Relaxed structures from a DFT study of EtSH adsorbed on bare NiSi(010), in the setting Pnma, whose b is the shortest axis

They can include metastable forms and reference structures, such as a clean host or a free molecule. Learned potentials proposed many of the starting structures, and made any amorphous part.

A slab (C2H6Ni40SSi40), relaxed in r2SCAN+rVV10 with the first 32 atoms held:
89
Lattice="10.1792 0 0 0 11.0949 0 0 0 28" pbc="T T F"
Si 4.181 0.468 5
Si 9.271 0.468 5
Si 1.636 2.305 5
Si 6.726 2.305 5
Ni 5.048 3.819 5
Ni 10.138 3.819 5
Ni 2.503 4.502 5
Ni 7.593 4.502 5
Si 4.181 6.016 5
Si 9.271 6.016 5
Si 1.636 7.853 5
Si 6.726 7.853 5
Ni 5.048 9.367 5
Ni 10.138 9.367 5
Ni 2.503 10.049 5
Ni 7.593 10.049 5
Ni 2.586 1.046 6.674
Ni 7.676 1.046 6.674
Ni 0.041 1.728 6.674
Ni 5.131 1.728 6.674
Si 3.453 3.242 6.674
Si 8.543 3.242 6.674
Si 0.908 5.079 6.674
Si 5.998 5.079 6.674
Ni 2.586 6.593 6.674
Ni 7.676 6.593 6.674
Ni 0.041 7.276 6.674
Ni 5.131 7.276 6.674
Si 3.453 8.79 6.674
Si 8.543 8.79 6.674
Si 0.908 10.627 6.674
Si 5.998 10.627 6.674
Si 4.17 5.858 8.207
Si 9.272 5.855 8.204
Si 1.643 8.008 8.201
Si 6.725 8.01 8.203
Ni 10.107 9.453 8.334
Si 4.168 0.561 8.417
Si 9.255 0.556 8.41
Si 1.615 2.208 8.413
Si 6.724 2.21 8.423
Ni 5.035 3.728 8.364
Ni 10.118 3.732 8.363
Ni 2.459 4.401 8.381
Ni 7.571 4.405 8.374
Ni 5.018 9.459 8.358
Ni 2.486 10.137 8.376
Ni 7.572 10.138 8.369
Ni 7.677 6.62 9.649
Ni 0.041 7.265 9.629
Ni 2.564 6.601 9.658
Ni 5.129 7.258 9.653
Si 5.97 5.162 9.913
Si 3.427 8.706 9.923
Si 8.531 8.729 9.922
Si 0.824 5.14 9.991
Ni 2.535 1.089 10.226
Ni 7.649 1.104 10.244
Ni 0.004 1.653 10.218
Ni 5.094 1.674 10.229
Si 3.514 3.313 10.157
Si 8.655 3.353 10.205
Si 0.921 10.53 10.158
Si 6.04 10.555 10.172
Si 1.578 2.785 11.542
Ni 2.487 4.911 11.512
Ni 7.554 4.939 11.508
Ni 5.011 8.941 11.529
Si 4.137 0.025 11.626
Si 6.684 2.761 11.586
Ni 4.985 4.182 11.613
Si 4.276 6.405 11.611
Si 9.326 6.478 11.569
Si 1.75 7.481 11.607
Si 6.812 7.473 11.604
Ni 10.102 8.916 11.552
Ni 2.429 9.706 11.599
Ni 7.526 9.692 11.615
Si 9.235 0.018 11.661
Ni 10.058 4.248 11.844
S 9.423 3.516 13.878
H 1.735 5.189 14.18
H 8.741 4.546 14.419
H 1.31 2.77 14.696
C 0.641 3.551 15.065
C 1.34 4.889 15.154
H 0.66 5.671 15.497
H 2.174 4.828 15.857
H 0.239 3.225 16.026

A slab (C2H6Ni40SSi40), relaxed in r2SCAN+rVV10 with the first 32 atoms held:
89
Lattice="10.1792 0 0 0 11.0949 0 0 0 28" pbc="T T F"
Si 4.181 0.468 5
Si 9.271 0.468 5
Si 1.636 2.305 5
Si 6.726 2.305 5
Ni 5.048 3.819 5
Ni 10.138 3.819 5
Ni 2.503 4.502 5
Ni 7.593 4.502 5
Si 4.181 6.016 5
Si 9.271 6.016 5
Si 1.636 7.853 5
Si 6.726 7.853 5
Ni 5.048 9.367 5
Ni 10.138 9.367 5
Ni 2.503 10.049 5
Ni 7.593 10.049 5
Ni 2.586 1.046 6.674
Ni 7.676 1.046 6.674
Ni 0.041 1.728 6.674
Ni 5.131 1.728 6.674
Si 3.453 3.242 6.674
Si 8.543 3.242 6.674
Si 0.908 5.079 6.674
Si 5.998 5.079 6.674
Ni 2.586 6.593 6.674
Ni 7.676 6.593 6.674
Ni 0.041 7.276 6.674
Ni 5.131 7.276 6.674
Si 3.453 8.79 6.674
Si 8.543 8.79 6.674
Si 0.908 10.627 6.674
Si 5.998 10.627 6.674
Si 4.185 5.864 8.211
Si 9.267 5.856 8.202
Si 1.64 8.012 8.21
Si 6.72 7.999 8.207
Ni 7.556 4.409 8.338
Ni 5.016 9.456 8.347
Si 4.169 0.568 8.423
Si 9.246 0.564 8.405
Si 1.628 2.219 8.416
Si 6.711 2.208 8.428
Ni 5.029 3.732 8.365
Ni 10.116 3.728 8.386
Ni 2.477 4.416 8.352
Ni 10.11 9.473 8.388
Ni 2.488 10.142 8.369
Ni 7.571 10.135 8.383
Ni 0.044 7.254 9.641
Ni 2.593 6.616 9.661
Ni 7.67 6.592 9.654
Ni 5.132 7.25 9.668
Si 5.979 5.128 9.935
Si 0.895 5.162 9.918
Si 3.438 8.722 9.926
Si 8.506 8.684 9.91
Ni 2.55 1.107 10.231
Ni 5.091 1.681 10.241
Ni 10.168 1.703 10.194
Si 3.501 3.329 10.169
Si 8.524 3.321 10.165
Si 0.945 10.582 10.184
Si 6.011 10.564 10.159
Ni 7.625 1.105 10.256
Ni 2.47 4.936 11.536
Ni 10.092 8.95 11.493
Ni 5.021 8.954 11.528
Si 9.208 0.04 11.597
Si 1.585 2.768 11.601
Ni 4.984 4.164 11.63
Ni 10.052 4.168 11.576
Ni 7.552 4.932 11.565
Si 4.283 6.389 11.616
Si 9.365 6.397 11.598
Si 6.803 7.445 11.608
Si 1.721 7.486 11.602
Ni 2.434 9.705 11.611
Ni 7.51 9.679 11.592
Si 4.135 0.042 11.657
Si 6.684 2.723 11.72
S 9.789 0.871 13.696
H 8.916 1.912 13.714
H 7.082 10.531 13.682
H 9.32 9.864 14.61
C 7.387 10.857 14.685
H 6.97 0.757 14.848
C 8.891 10.843 14.841
H 6.938 10.167 15.401
H 9.209 0.04 15.843

A slab (C2H6Ni40SSi40), relaxed in r2SCAN+rVV10 with the first 32 atoms held:
89
Lattice="10.1792 0 0 0 11.0949 0 0 0 28" pbc="T T F"
Si 4.181 0.468 5
Si 9.271 0.468 5
Si 1.636 2.305 5
Si 6.726 2.305 5
Ni 5.048 3.819 5
Ni 10.138 3.819 5
Ni 2.503 4.502 5
Ni 7.593 4.502 5
Si 4.181 6.016 5
Si 9.271 6.016 5
Si 1.636 7.853 5
Si 6.726 7.853 5
Ni 5.048 9.367 5
Ni 10.138 9.367 5
Ni 2.503 10.049 5
Ni 7.593 10.049 5
Ni 2.586 1.046 6.674
Ni 7.676 1.046 6.674
Ni 0.041 1.728 6.674
Ni 5.131 1.728 6.674
Si 3.453 3.242 6.674
Si 8.543 3.242 6.674
Si 0.908 5.079 6.674
Si 5.998 5.079 6.674
Ni 2.586 6.593 6.674
Ni 7.676 6.593 6.674
Ni 0.041 7.276 6.674
Ni 5.131 7.276 6.674
Si 3.453 8.79 6.674
Si 8.543 8.79 6.674
Si 0.908 10.627 6.674
Si 5.998 10.627 6.674
Si 4.172 5.856 8.208
Si 9.27 5.856 8.204
Si 1.641 8.01 8.198
Si 6.728 8.009 8.205
Ni 10.104 9.452 8.329
Si 4.168 0.558 8.414
Si 9.255 0.554 8.408
Si 1.613 2.208 8.411
Si 6.727 2.211 8.424
Ni 5.038 3.727 8.361
Ni 10.116 3.732 8.366
Ni 2.458 4.4 8.385
Ni 7.571 4.406 8.373
Ni 5.02 9.459 8.36
Ni 2.485 10.136 8.379
Ni 7.571 10.137 8.365
Ni 0.038 7.268 9.626
Ni 2.563 6.602 9.652
Ni 7.678 6.622 9.654
Ni 5.132 7.255 9.651
Si 5.975 5.159 9.917
Si 3.428 8.702 9.92
Si 8.534 8.737 9.926
Si 0.818 5.149 9.988
Ni 2.533 1.085 10.219
Ni 7.654 1.105 10.242
Ni 0.002 1.649 10.213
Ni 5.097 1.673 10.221
Si 3.527 3.314 10.156
Si 8.651 3.354 10.214
Si 0.905 10.53 10.158
Si 6.05 10.554 10.175
Si 1.567 2.797 11.503
Ni 2.486 4.914 11.501
Ni 7.555 4.94 11.521
Ni 5.013 8.941 11.524
Si 4.134 0.023 11.611
Si 6.679 2.756 11.592
Ni 4.985 4.187 11.618
Si 4.275 6.408 11.608
Si 9.328 6.484 11.572
Si 1.75 7.477 11.607
Si 6.813 7.475 11.608
Ni 10.102 8.912 11.559
Ni 2.425 9.706 11.588
Ni 7.532 9.694 11.622
Si 9.242 0.027 11.697
Ni 10.064 4.258 11.847
H 8.904 2.434 13.693
S 9.472 3.64 13.937
H 1.257 2.283 14.259
H 2.018 4.675 14.328
C 0.741 3.022 14.88
C 1.643 4.187 15.231
H 0.351 2.526 15.769
H 2.501 3.83 15.803
H 1.115 4.93 15.83

A slab (C2H6Ni40SSi40), relaxed in r2SCAN+rVV10 with the first 32 atoms held:
89
Lattice="10.1792 0 0 0 11.0949 0 0 0 28" pbc="T T F"
Si 4.181 0.468 5
Si 9.271 0.468 5
Si 1.636 2.305 5
Si 6.726 2.305 5
Ni 5.048 3.819 5
Ni 10.138 3.819 5
Ni 2.503 4.502 5
Ni 7.593 4.502 5
Si 4.181 6.016 5
Si 9.271 6.016 5
Si 1.636 7.853 5
Si 6.726 7.853 5
Ni 5.048 9.367 5
Ni 10.138 9.367 5
Ni 2.503 10.049 5
Ni 7.593 10.049 5
Ni 2.586 1.046 6.674
Ni 7.676 1.046 6.674
Ni 0.041 1.728 6.674
Ni 5.131 1.728 6.674
Si 3.453 3.242 6.674
Si 8.543 3.242 6.674
Si 0.908 5.079 6.674
Si 5.998 5.079 6.674
Ni 2.586 6.593 6.674
Ni 7.676 6.593 6.674
Ni 0.041 7.276 6.674
Ni 5.131 7.276 6.674
Si 3.453 8.79 6.674
Si 8.543 8.79 6.674
Si 0.908 10.627 6.674
Si 5.998 10.627 6.674
Si 4.178 5.833 8.186
Si 9.264 5.832 8.177
Si 1.629 8.043 8.182
Si 6.723 8.035 8.182
Si 4.168 0.57 8.418
Si 9.261 0.587 8.439
Si 1.617 2.205 8.406
Si 6.716 2.188 8.441
Ni 5.025 3.712 8.392
Ni 10.118 3.715 8.37
Ni 2.466 4.388 8.371
Ni 7.555 4.391 8.36
Ni 5.013 9.476 8.36
Ni 10.099 9.487 8.376
Ni 2.48 10.154 8.379
Ni 7.577 10.158 8.371
Ni 2.579 6.617 9.584
Ni 7.669 6.613 9.595
Ni 0.031 7.252 9.582
Ni 5.125 7.263 9.598
Si 0.878 5.167 9.9
Si 5.964 5.172 9.901
Si 3.419 8.702 9.906
Si 8.509 8.708 9.9
Ni 2.541 1.074 10.184
Ni 5.076 1.675 10.245
Si 3.416 3.285 10.203
Si 8.614 3.313 10.169
Si 0.894 10.576 10.203
Si 6.065 10.555 10.181
Ni 7.659 1.101 10.291
Ni 0.026 1.686 10.258
Ni 7.574 4.945 11.475
Ni 2.446 4.973 11.496
Ni 5.027 8.916 11.489
Ni 10.089 8.903 11.479
Si 6.659 2.783 11.554
Ni 4.951 4.187 11.57
Ni 10.081 4.209 11.607
Si 4.257 6.425 11.56
Si 9.365 6.438 11.574
Si 1.706 7.428 11.56
Si 6.822 7.432 11.576
Ni 2.411 9.662 11.59
Ni 7.537 9.658 11.611
Si 4.112 11.08 11.572
Si 9.233 0.068 11.77
Si 1.601 2.704 11.757
H 1.992 2.142 13.088
H 9.177 2.686 13.341
S 9.685 0.382 13.835
H 7.001 1.658 14.202
C 9.125 2.077 14.256
C 7.741 2.102 14.873
H 9.878 2.463 14.946
H 7.439 3.132 15.08
H 7.721 1.538 15.806

A slab (C2H6Ni40SSi40), relaxed in r2SCAN+rVV10 with the first 32 atoms held:
89
Lattice="10.1792 0 0 0 11.0949 0 0 0 28" pbc="T T F"
Si 4.181 0.468 5
Si 9.271 0.468 5
Si 1.636 2.305 5
Si 6.726 2.305 5
Ni 5.048 3.819 5
Ni 10.138 3.819 5
Ni 2.503 4.502 5
Ni 7.593 4.502 5
Si 4.181 6.016 5
Si 9.271 6.016 5
Si 1.636 7.853 5
Si 6.726 7.853 5
Ni 5.048 9.367 5
Ni 10.138 9.367 5
Ni 2.503 10.049 5
Ni 7.593 10.049 5
Ni 2.586 1.046 6.674
Ni 7.676 1.046 6.674
Ni 0.041 1.728 6.674
Ni 5.131 1.728 6.674
Si 3.453 3.242 6.674
Si 8.543 3.242 6.674
Si 0.908 5.079 6.674
Si 5.998 5.079 6.674
Ni 2.586 6.593 6.674
Ni 7.676 6.593 6.674
Ni 0.041 7.276 6.674
Ni 5.131 7.276 6.674
Si 3.453 8.79 6.674
Si 8.543 8.79 6.674
Si 0.908 10.627 6.674
Si 5.998 10.627 6.674
Si 9.249 0.491 8.346
Ni 5.042 3.768 8.346
Ni 10.124 3.776 8.34
Si 9.272 5.934 8.272
Si 4.179 5.953 8.285
Si 1.642 7.93 8.278
Si 6.701 7.933 8.262
Ni 5.029 9.415 8.343
Si 4.182 0.527 8.405
Si 6.72 2.244 8.392
Si 1.648 2.268 8.371
Ni 7.569 4.444 8.367
Ni 2.488 4.454 8.37
Ni 10.125 9.408 8.358
Ni 2.5 10.098 8.354
Ni 7.576 10.095 8.361
Ni 7.657 6.603 9.79
Ni 0.052 7.264 9.84
Ni 2.588 6.601 9.857
Ni 5.129 7.264 9.882
Si 8.525 8.726 9.949
Ni 0.022 1.717 10.005
Si 0.879 5.141 9.955
Si 5.95 5.128 9.951
Si 3.459 8.76 9.972
Si 3.491 3.23 10.075
Si 8.524 3.222 10.097
Si 0.931 10.618 10.082
Si 6.029 10.603 10.091
Ni 2.571 1.076 10.151
Ni 7.683 1.071 10.153
Ni 5.149 1.692 10.186
Ni 10.033 4.043 11.536
Ni 2.446 4.602 11.486
Ni 7.534 4.683 11.451
Ni 5.051 9.19 11.545
Ni 10.119 9.165 11.496
Si 9.325 0.231 11.645
Si 1.508 2.497 11.641
Ni 4.982 3.988 11.563
Si 4.163 6.133 11.637
Si 9.217 6.226 11.62
Si 6.842 7.732 11.624
Si 1.734 7.764 11.624
Ni 2.478 9.916 11.566
Ni 7.588 9.896 11.558
Si 4.201 0.222 11.66
Si 6.714 2.522 11.773
H 6.989 1.927 13.12
S 0.2 1.483 13.264
H 1.558 10.651 13.659
C 1.14 0.322 14.328
H 2.93 1.525 14.414
H 0.401 10.94 14.976
C 2.217 1.055 15.097
H 2.767 0.344 15.716
H 1.799 1.827 15.742

A slab (C2H6Ni40SSi40), relaxed in r2SCAN+rVV10 with the first 32 atoms held:
89
Lattice="10.1792 0 0 0 11.0949 0 0 0 28" pbc="T T F"
Si 4.181 0.468 5
Si 9.271 0.468 5
Si 1.636 2.305 5
Si 6.726 2.305 5
Ni 5.048 3.819 5
Ni 10.138 3.819 5
Ni 2.503 4.502 5
Ni 7.593 4.502 5
Si 4.181 6.016 5
Si 9.271 6.016 5
Si 1.636 7.853 5
Si 6.726 7.853 5
Ni 5.048 9.367 5
Ni 10.138 9.367 5
Ni 2.503 10.049 5
Ni 7.593 10.049 5
Ni 2.586 1.046 6.674
Ni 7.676 1.046 6.674
Ni 0.041 1.728 6.674
Ni 5.131 1.728 6.674
Si 3.453 3.242 6.674
Si 8.543 3.242 6.674
Si 0.908 5.079 6.674
Si 5.998 5.079 6.674
Ni 2.586 6.593 6.674
Ni 7.676 6.593 6.674
Ni 0.041 7.276 6.674
Ni 5.131 7.276 6.674
Si 3.453 8.79 6.674
Si 8.543 8.79 6.674
Si 0.908 10.627 6.674
Si 5.998 10.627 6.674
Si 4.181 5.837 8.193
Si 9.264 5.837 8.183
Si 1.631 8.039 8.185
Si 6.724 8.022 8.19
Si 4.169 0.567 8.415
Si 9.256 0.578 8.423
Si 1.62 2.209 8.407
Si 6.72 2.196 8.438
Ni 5.029 3.716 8.376
Ni 10.118 3.72 8.369
Ni 2.468 4.391 8.376
Ni 7.559 4.396 8.356
Ni 5.014 9.469 8.36
Ni 10.1 9.484 8.375
Ni 7.576 10.149 8.369
Ni 2.478 10.154 8.389
Ni 2.579 6.615 9.593
Ni 7.671 6.607 9.615
Ni 0.035 7.255 9.591
Ni 5.129 7.255 9.618
Si 0.872 5.165 9.91
Si 5.971 5.153 9.91
Si 3.422 8.698 9.909
Si 8.514 8.707 9.904
Ni 2.539 1.078 10.194
Ni 0.024 1.697 10.213
Ni 5.091 1.682 10.23
Si 3.45 3.292 10.193
Si 8.605 3.313 10.178
Si 0.868 10.591 10.212
Si 6.069 10.565 10.167
Ni 7.66 1.101 10.27
Ni 7.572 4.933 11.496
Ni 2.459 4.961 11.484
Ni 5.033 8.939 11.48
Ni 10.081 8.911 11.499
Si 4.12 0.002 11.558
Si 6.687 2.746 11.617
Ni 4.976 4.166 11.59
Ni 10.087 4.201 11.626
Si 4.272 6.397 11.569
Si 9.36 6.437 11.572
Si 1.711 7.446 11.562
Si 6.822 7.445 11.585
Ni 2.409 9.688 11.573
Ni 7.536 9.673 11.602
Si 1.609 2.689 11.729
Si 9.22 0.098 11.774
H 9.566 0.648 13.119
S 2.129 1.947 13.676
H 9.94 3.888 13.746
H 2.176 4.269 14.328
C 1.645 3.391 14.705
C 0.148 3.621 14.747
H 9.79 2.729 15.07
H 10.08 4.454 15.409
H 2.034 3.161 15.698

A slab (C2H6Ni40SSi40), relaxed in rev-vdW-DF2 with the first 32 atoms held:
89
Lattice="10.2708 0 0 0 11.1947 0 0 0 28.252" pbc="T T F"
Si 4.219 0.472 5.045
Si 9.354 0.472 5.045
Si 1.651 2.326 5.045
Si 6.787 2.326 5.045
Ni 5.093 3.853 5.045
Ni 10.229 3.853 5.045
Ni 2.526 4.543 5.045
Ni 7.661 4.543 5.045
Si 4.219 6.07 5.045
Si 9.354 6.07 5.045
Si 1.651 7.924 5.045
Si 6.787 7.924 5.045
Ni 5.093 9.451 5.045
Ni 10.229 9.451 5.045
Ni 2.526 10.139 5.045
Ni 7.661 10.139 5.045
Ni 2.609 1.055 6.734
Ni 7.745 1.055 6.734
Ni 0.041 1.744 6.734
Ni 5.177 1.744 6.734
Si 3.484 3.271 6.734
Si 8.62 3.271 6.734
Si 0.916 5.125 6.734
Si 6.052 5.125 6.734
Ni 2.609 6.652 6.734
Ni 7.745 6.652 6.734
Ni 0.041 7.341 6.734
Ni 5.177 7.341 6.734
Si 3.484 8.869 6.734
Si 8.62 8.869 6.734
Si 0.916 10.723 6.734
Si 6.052 10.723 6.734
Si 4.2 0.491 8.425
Si 9.332 0.495 8.431
Si 1.618 2.306 8.424
Si 6.778 2.305 8.439
Ni 5.082 3.829 8.405
Ni 10.213 3.834 8.405
Ni 2.494 4.518 8.432
Ni 7.651 4.515 8.43
Si 4.191 6.032 8.381
Si 9.342 6.025 8.376
Si 1.642 7.959 8.377
Si 6.766 7.965 8.372
Ni 5.076 9.475 8.421
Ni 10.213 9.47 8.397
Ni 2.514 10.155 8.414
Ni 7.645 10.163 8.418
Ni 2.585 6.662 10.026
Ni 7.731 6.674 9.991
Ni 0.038 7.328 9.984
Ni 5.165 7.322 10.014
Ni 2.587 1.072 10.12
Ni 5.161 1.721 10.143
Si 3.515 3.283 10.12
Si 0.873 5.12 10.134
Si 6.04 5.148 10.065
Si 3.481 8.844 10.081
Si 8.632 8.853 10.069
Si 0.93 10.683 10.128
Si 6.077 10.723 10.139
Ni 7.745 1.095 10.175
Ni 0.033 1.706 10.16
Si 8.702 3.311 10.168
Ni 2.51 4.615 11.632
Ni 7.627 4.65 11.611
Ni 5.063 9.375 11.634
Si 4.213 0.316 11.733
Si 9.367 0.276 11.743
Si 1.665 2.501 11.691
Si 6.768 2.51 11.715
Ni 5.048 3.945 11.667
Si 4.244 6.1 11.742
Si 9.348 6.18 11.725
Si 1.686 7.902 11.747
Si 6.811 7.904 11.724
Ni 10.198 9.34 11.658
Ni 7.624 10.049 11.658
Ni 2.483 10.062 11.665
Ni 10.179 3.993 11.875
S 9.536 3.214 13.917
H 1.752 4.921 14.231
H 8.839 4.241 14.477
H 1.353 2.484 14.738
C 0.669 3.262 15.115
C 1.353 4.612 15.211
H 0.658 5.393 15.555
H 2.193 4.56 15.92
H 0.266 2.924 16.079

A slab (C2H6Ni40SSi40), relaxed in vdW-DF2 with the first 32 atoms held:
89
Lattice="10.5823 0 0 0 11.5342 0 0 0 29.1088" pbc="T T F"
Si 4.347 0.486 5.198
Si 9.638 0.486 5.198
Si 1.701 2.396 5.198
Si 6.992 2.396 5.198
Ni 5.248 3.97 5.198
Ni 10.54 3.97 5.198
Ni 2.602 4.68 5.198
Ni 7.894 4.68 5.198
Si 4.347 6.254 5.198
Si 9.638 6.254 5.198
Si 1.701 8.164 5.198
Si 6.992 8.164 5.198
Ni 5.248 9.738 5.198
Ni 10.54 9.738 5.198
Ni 2.602 10.447 5.198
Ni 7.894 10.447 5.198
Ni 2.688 1.087 6.938
Ni 7.98 1.087 6.938
Ni 0.043 1.796 6.938
Ni 5.334 1.796 6.938
Si 3.59 3.37 6.938
Si 8.881 3.37 6.938
Si 0.944 5.28 6.938
Si 6.236 5.28 6.938
Ni 2.688 6.854 6.938
Ni 7.98 6.854 6.938
Ni 0.043 7.564 6.938
Ni 5.334 7.564 6.938
Si 3.59 9.138 6.938
Si 8.881 9.138 6.938
Si 0.944 11.048 6.938
Si 6.236 11.048 6.938
Si 4.319 0.467 8.643
Si 1.647 2.416 8.638
Ni 5.253 3.989 8.649
Si 4.298 6.223 8.639
Si 9.607 6.217 8.638
Si 1.67 8.187 8.642
Si 6.955 8.199 8.627
Si 9.603 0.478 8.656
Si 6.97 2.414 8.652
Ni 10.537 3.997 8.659
Ni 2.59 4.64 8.682
Ni 7.904 4.64 8.685
Ni 5.251 9.773 8.67
Ni 10.542 9.772 8.653
Ni 2.608 10.417 8.661
Ni 7.897 10.427 8.665
Ni 2.654 1.131 10.34
Ni 7.938 6.909 10.334
Ni 0.01 7.514 10.334
Ni 7.964 1.16 10.411
Ni 0.021 1.737 10.417
Ni 5.309 1.749 10.384
Si 3.632 3.33 10.387
Si 6.237 5.331 10.369
Ni 2.635 6.893 10.38
Ni 5.296 7.513 10.354
Si 3.599 9.083 10.389
Si 8.909 9.095 10.382
Si 0.969 11.067 10.397
Si 6.272 11.101 10.407
Si 8.988 3.369 10.457
Si 0.913 5.294 10.459
Ni 5.224 4.02 11.93
Ni 2.603 4.667 11.908
Ni 7.862 4.705 11.89
Ni 10.523 9.728 11.931
Ni 5.225 9.752 11.905
Ni 2.585 10.414 11.927
Ni 7.875 10.4 11.924
Si 1.725 2.532 12.007
Si 6.966 2.554 12.044
Si 6.972 8.265 12.05
Si 9.63 0.325 12.07
Si 4.331 0.363 12.061
Si 4.34 6.166 12.068
Si 9.587 6.239 12.052
Si 1.699 8.264 12.082
Ni 10.523 4.069 12.191
S 9.971 3.384 14.464
H 1.826 5.267 14.614
H 9.263 4.434 14.945
H 1.568 2.838 15.254
C 0.86 3.589 15.61
C 1.474 4.99 15.61
H 0.752 5.742 15.939
H 2.329 5.016 16.291
H 0.515 3.293 16.601

A slab (C2H6Ni40SSi40), relaxed in rev-vdW-DF2 with the first 32 atoms held:
89
Lattice="10.2708 0 0 0 11.1947 0 0 0 28.252" pbc="T T F"
Si 4.219 0.472 5.045
Si 9.354 0.472 5.045
Si 1.651 2.326 5.045
Si 6.787 2.326 5.045
Ni 5.093 3.853 5.045
Ni 10.229 3.853 5.045
Ni 2.526 4.543 5.045
Ni 7.661 4.543 5.045
Si 4.219 6.07 5.045
Si 9.354 6.07 5.045
Si 1.651 7.924 5.045
Si 6.787 7.924 5.045
Ni 5.093 9.451 5.045
Ni 10.229 9.451 5.045
Ni 2.526 10.139 5.045
Ni 7.661 10.139 5.045
Ni 2.609 1.055 6.734
Ni 7.745 1.055 6.734
Ni 0.041 1.744 6.734
Ni 5.177 1.744 6.734
Si 3.484 3.271 6.734
Si 8.62 3.271 6.734
Si 0.916 5.125 6.734
Si 6.052 5.125 6.734
Ni 2.609 6.652 6.734
Ni 7.745 6.652 6.734
Ni 0.041 7.341 6.734
Ni 5.177 7.341 6.734
Si 3.484 8.869 6.734
Si 8.62 8.869 6.734
Si 0.916 10.723 6.734
Si 6.052 10.723 6.734
Si 9.319 0.489 8.412
Si 1.651 2.296 8.434
Ni 5.087 3.812 8.41
Ni 10.213 3.822 8.407
Ni 2.509 4.502 8.438
Ni 7.635 4.491 8.438
Si 4.202 6.026 8.37
Si 9.339 6.007 8.359
Si 1.643 7.983 8.365
Si 6.749 7.982 8.35
Ni 5.073 9.492 8.411
Ni 10.213 9.489 8.432
Ni 2.519 10.179 8.421
Ni 7.64 10.174 8.429
Si 4.207 0.524 8.47
Si 6.768 2.27 8.455
Ni 7.719 6.665 9.918
Si 0.897 5.18 10.043
Si 6.009 5.165 10.042
Ni 2.607 6.665 9.978
Ni 0.043 7.326 9.958
Ni 5.167 7.324 10
Si 8.602 8.811 10.04
Ni 0.024 1.733 10.069
Si 3.536 3.262 10.136
Si 3.498 8.848 10.061
Ni 2.599 1.09 10.214
Ni 7.748 1.083 10.218
Ni 5.197 1.704 10.249
Si 8.609 3.247 10.163
Si 0.949 10.725 10.152
Si 6.083 10.701 10.161
Ni 10.132 4.043 11.622
Ni 2.469 4.602 11.585
Ni 7.599 4.676 11.552
Ni 5.086 9.323 11.645
Ni 10.208 9.294 11.579
Si 9.398 0.258 11.725
Si 1.526 2.485 11.733
Ni 5.03 3.993 11.657
Si 9.295 6.216 11.726
Si 6.864 7.847 11.733
Si 1.721 7.874 11.729
Ni 2.505 10.031 11.657
Ni 7.651 10.007 11.652
Si 4.231 0.27 11.773
Si 4.191 6.139 11.751
Si 6.764 2.511 11.865
H 7.038 1.895 13.214
S 0.179 1.501 13.37
H 1.519 10.738 13.77
C 1.099 0.313 14.446
H 2.919 1.491 14.564
H 0.34 11.033 15.085
C 2.179 1.029 15.236
H 2.71 0.303 15.87
H 1.76 1.813 15.882

A slab (C2H6Ni40SSi40), relaxed in vdW-DF2 with the first 32 atoms held:
89
Lattice="10.5823 0 0 0 11.5342 0 0 0 29.1088" pbc="T T F"
Si 4.347 0.486 5.198
Si 9.638 0.486 5.198
Si 1.701 2.396 5.198
Si 6.992 2.396 5.198
Ni 5.248 3.97 5.198
Ni 10.54 3.97 5.198
Ni 2.602 4.68 5.198
Ni 7.894 4.68 5.198
Si 4.347 6.254 5.198
Si 9.638 6.254 5.198
Si 1.701 8.164 5.198
Si 6.992 8.164 5.198
Ni 5.248 9.738 5.198
Ni 10.54 9.738 5.198
Ni 2.602 10.447 5.198
Ni 7.894 10.447 5.198
Ni 2.688 1.087 6.938
Ni 7.98 1.087 6.938
Ni 0.043 1.796 6.938
Ni 5.334 1.796 6.938
Si 3.59 3.37 6.938
Si 8.881 3.37 6.938
Si 0.944 5.28 6.938
Si 6.236 5.28 6.938
Ni 2.688 6.854 6.938
Ni 7.98 6.854 6.938
Ni 0.043 7.564 6.938
Ni 5.334 7.564 6.938
Si 3.59 9.138 6.938
Si 8.881 9.138 6.938
Si 0.944 11.048 6.938
Si 6.236 11.048 6.938
Si 9.591 0.466 8.626
Ni 5.26 3.974 8.649
Ni 10.544 3.984 8.646
Si 4.314 6.224 8.633
Si 9.6 6.206 8.626
Si 1.674 8.21 8.628
Si 6.94 8.202 8.619
Si 4.326 0.496 8.694
Si 1.691 2.405 8.652
Si 6.964 2.38 8.673
Ni 2.607 4.634 8.684
Ni 7.884 4.625 8.692
Ni 5.25 9.785 8.657
Ni 10.544 9.785 8.69
Ni 2.616 10.439 8.663
Ni 7.891 10.434 8.673
Ni 0.017 1.762 10.309
Si 0.946 5.366 10.34
Ni 2.664 6.894 10.332
Ni 7.921 6.89 10.295
Ni 0.014 7.524 10.308
Si 3.665 3.324 10.382
Si 8.881 3.29 10.409
Si 6.191 5.347 10.351
Ni 5.293 7.516 10.356
Si 3.619 9.09 10.366
Si 8.864 9.05 10.35
Si 0.993 11.115 10.414
Si 6.273 11.079 10.422
Ni 7.966 1.141 10.468
Ni 2.673 1.156 10.467
Ni 5.339 1.724 10.509
Ni 10.461 4.102 11.85
Ni 7.834 4.7 11.809
Ni 10.533 9.681 11.816
Ni 5.19 4.061 11.926
Ni 2.549 4.636 11.863
Ni 5.237 9.726 11.918
Ni 2.602 10.383 11.911
Ni 7.898 10.368 11.915
Si 9.678 0.292 12.03
Si 1.544 2.517 12.05
Si 9.541 6.234 12.047
Si 1.716 8.238 12.046
Si 4.337 0.33 12.124
Si 4.269 6.183 12.103
Si 6.998 8.24 12.058
Si 6.937 2.558 12.178
H 7.201 1.914 13.503
S 0.14 1.517 13.756
H 1.465 11.065 14.248
C 1.012 0.291 14.889
H 2.835 1.456 15.145
H 0.22 11.364 15.479
C 2.053 1.001 15.759
H 2.527 0.271 16.42
H 1.599 1.779 16.374
